Relaxed surfaces of TiTa2Co9 (P-3m1)

Miller indices refer to the conventional cell with roughly a = 5.1 Å, c = 6.2 Å. A slab's termination, or an adsorbate's site, needn't be the most stable one. Unless it was free, the lattice is the bulk crystal's, which may come from another functional.

A (0001) slab (18 Co, 4 Ta and 2 Ti atoms, net moment 14.5 μB), relaxed in r2SCAN with the first 8 atoms held:
24
Lattice="5.1023 0 0 -2.5511 4.4187 0 0 0 25.3444" pbc="T T F"
Co 0 1.464 11.642
Ta 2.551 1.473 11.573
Co -1.283 3.687 11.642
Co 1.283 3.687 11.642
Ti 0 0 13.703
Co 2.551 0 13.703
Co -1.276 2.209 13.703
Co 1.276 2.209 13.703
Ti 0 0 7.47
Co 2.551 0.025 7.483
Co 1.298 2.197 7.483
Co 3.805 2.197 7.483
Co 1.263 0.729 9.498
Co 3.84 0.729 9.498
Co 2.551 2.961 9.498
Ta 0 2.946 9.553
Co 1.274 0.736 15.804
Co 3.828 0.736 15.804
Ta 0 2.946 15.794
Co 2.551 2.947 15.804
Ta 2.551 1.473 17.801
Co 0 1.443 17.857
Co -1.301 3.697 17.857
Co 1.301 3.697 17.857

A (0001) slab (18 Co, 4 Ta and 2 Ti atoms, net moment 14.5 μB), relaxed in r2SCAN:
24
Lattice="5.1023 0 0 -2.5511 4.4187 0 0 0 25.4131" pbc="T T F"
Co 0 1.493 7.545
Ta 2.551 1.473 7.541
Co -1.258 3.672 7.545
Co 1.258 3.672 7.545
Ti 0 0 9.606
Co 2.551 0.006 9.564
Co 1.281 2.206 9.564
Co 3.821 2.206 9.564
Co 1.265 0.73 11.656
Co 3.837 0.73 11.656
Ta 0 2.946 11.691
Co 2.551 2.958 11.656
Ta 2.551 1.473 13.722
Co 0 1.461 13.757
Co -1.286 3.688 13.757
Co 1.286 3.688 13.757
Ti 0 0 15.807
Co -1.27 2.213 15.849
Co 1.27 2.213 15.849
Co 0 4.412 15.849
Co 1.293 0.747 17.868
Co 3.809 0.747 17.868
Ta 0 2.946 17.873
Co 2.551 2.925 17.868

A (10-11) slab (54 Co, 12 Ta and 6 Ti atoms, net moment 45.4 μB), relaxed in r2SCAN:
72
Lattice="5.1023 0 0 0 15.3129 0 0 0 25.7257" pbc="T T F"
Co 2.551 0.213 7.627
Ti 0 15.257 7.555
Co 1.202 2.155 8.075
Co 3.9 2.155 8.075
Co 1.375 9.895 8.217
Co 3.727 9.895 8.217
Co 2.551 12.06 8.569
Co 0 4.228 8.747
Ta 2.551 4.218 8.702
Ta 0 12.03 8.682
Co 1.281 14.085 9.211
Co 3.821 14.085 9.211
Co 1.297 6.337 9.271
Co 3.805 6.337 9.271
Co 0 0.868 9.816
Co 2.551 8.362 9.757
Ta 2.551 0.915 9.943
Ta 0 8.466 9.878
Co 1.278 10.651 10.409
Co 3.825 10.651 10.409
Co 1.274 3.022 10.486
Co 3.829 3.022 10.486
Co 0 12.783 10.997
Ti 2.551 12.795 11.044
Co 2.551 5.109 11.056
Ti 0 5.094 11.155
Co 1.271 7.214 11.651
Co 3.832 7.214 11.651
Co 1.282 14.888 11.657
Co 3.82 14.888 11.657
Co 0 9.35 12.224
Ta 2.551 9.34 12.236
Ta 0 1.698 12.284
Co 2.551 1.722 12.315
Co 1.275 11.483 12.805
Co 3.828 11.483 12.805
Co 1.275 3.836 12.921
Co 3.828 3.836 12.921
Ta 0 13.621 13.442
Co 2.551 13.597 13.41
Co 0 5.969 13.501
Ta 2.551 5.979 13.489
Co 1.282 0.431 14.068
Co 3.82 0.431 14.068
Co 1.271 8.105 14.075
Co 3.832 8.105 14.075
Ti 0 10.225 14.571
Co 0 2.536 14.729
Ti 2.551 2.524 14.682
Co 2.551 10.21 14.669
Co 1.274 12.297 15.24
Co 3.829 12.297 15.24
Co 1.278 4.668 15.317
Co 3.825 4.668 15.317
Ta 0 6.853 15.847
Ta 2.551 14.404 15.782
Co 0 14.451 15.909
Co 2.551 6.957 15.969
Co 1.281 1.234 16.515
Co 3.821 1.234 16.515
Co 1.297 8.982 16.455
Co 3.805 8.982 16.455
Ta 0 3.289 17.044
Co 0 11.091 16.978
Ta 2.551 11.101 17.023
Co 2.551 3.259 17.157
Co 1.375 5.424 17.509
Co 3.727 5.424 17.509
Co 1.202 13.164 17.651
Co 3.9 13.164 17.651
Co 2.551 15.106 18.099
Ti 0 0.062 18.171

A (10-10) slab (54 Co, 12 Ta and 6 Ti atoms, net moment 46.5 μB), relaxed in r2SCAN:
72
Lattice="5.1023 0 0 0 12.5054 0 0 0 28.1561" pbc="T T F"
Ti 0 0.169 7.59
Co 2.551 12.261 7.646
Co 1.231 10.451 8.217
Co 3.871 10.451 8.217
Co 1.263 4.284 8.28
Co 3.839 4.284 8.28
Ta 2.551 2.047 8.879
Co 0 2.116 8.931
Co 0 8.284 8.95
Ta 2.551 8.389 8.935
Co 1.251 6.276 9.577
Co 3.851 6.276 9.577
Co 1.252 0.014 9.664
Co 3.85 0.014 9.664
Co 2.551 4.16 10.384
Ta 0 10.388 10.43
Co 2.551 10.427 10.387
Ta 0 4.129 10.464
Co 1.302 2.069 11.114
Co 3.8 2.069 11.114
Co 1.298 8.309 11.102
Co 3.804 8.309 11.102
Co 0 6.264 11.844
Co 0 0 11.89
Ti 2.551 0.003 11.902
Ti 2.551 6.233 11.876
Co 1.286 4.189 12.613
Co 3.816 4.189 12.613
Co 1.285 10.436 12.612
Co 3.818 10.436 12.612
Ta 0 2.111 13.324
Co 2.551 2.07 13.329
Co 2.551 8.31 13.328
Ta 0 8.373 13.34
Co 1.277 6.255 14.066
Co 3.825 6.255 14.066
Co 1.274 12.503 14.09
Co 3.828 12.503 14.09
Ta 2.551 4.141 14.832
Co 0 4.182 14.827
Co 0 10.449 14.829
Ta 2.551 10.385 14.817
Co 1.265 2.064 15.543
Co 3.837 2.064 15.543
Co 1.267 8.323 15.544
Co 3.836 8.323 15.544
Ti 0 0.02 16.28
Ti 0 6.249 16.254
Co 2.551 6.253 16.266
Co 2.551 12.494 16.313
Co 1.249 4.184 17.042
Co 3.853 4.184 17.042
Co 1.253 10.45 17.054
Co 3.849 10.45 17.054
Ta 2.551 2.124 17.692
Ta 2.551 8.37 17.726
Co 0 2.093 17.773
Co 0 8.331 17.769
Co 1.299 6.239 18.492
Co 3.803 6.239 18.492
Co 1.3 12.482 18.579
Co 3.802 12.482 18.579
Co 2.551 4.137 19.225
Ta 0 10.369 19.221
Co 2.551 10.474 19.206
Ta 0 4.206 19.277
Co 1.288 1.969 19.876
Co 3.814 1.969 19.876
Co 1.32 8.307 19.939
Co 3.782 8.307 19.939
Co 0 6.497 20.511
Ti 2.551 6.084 20.566
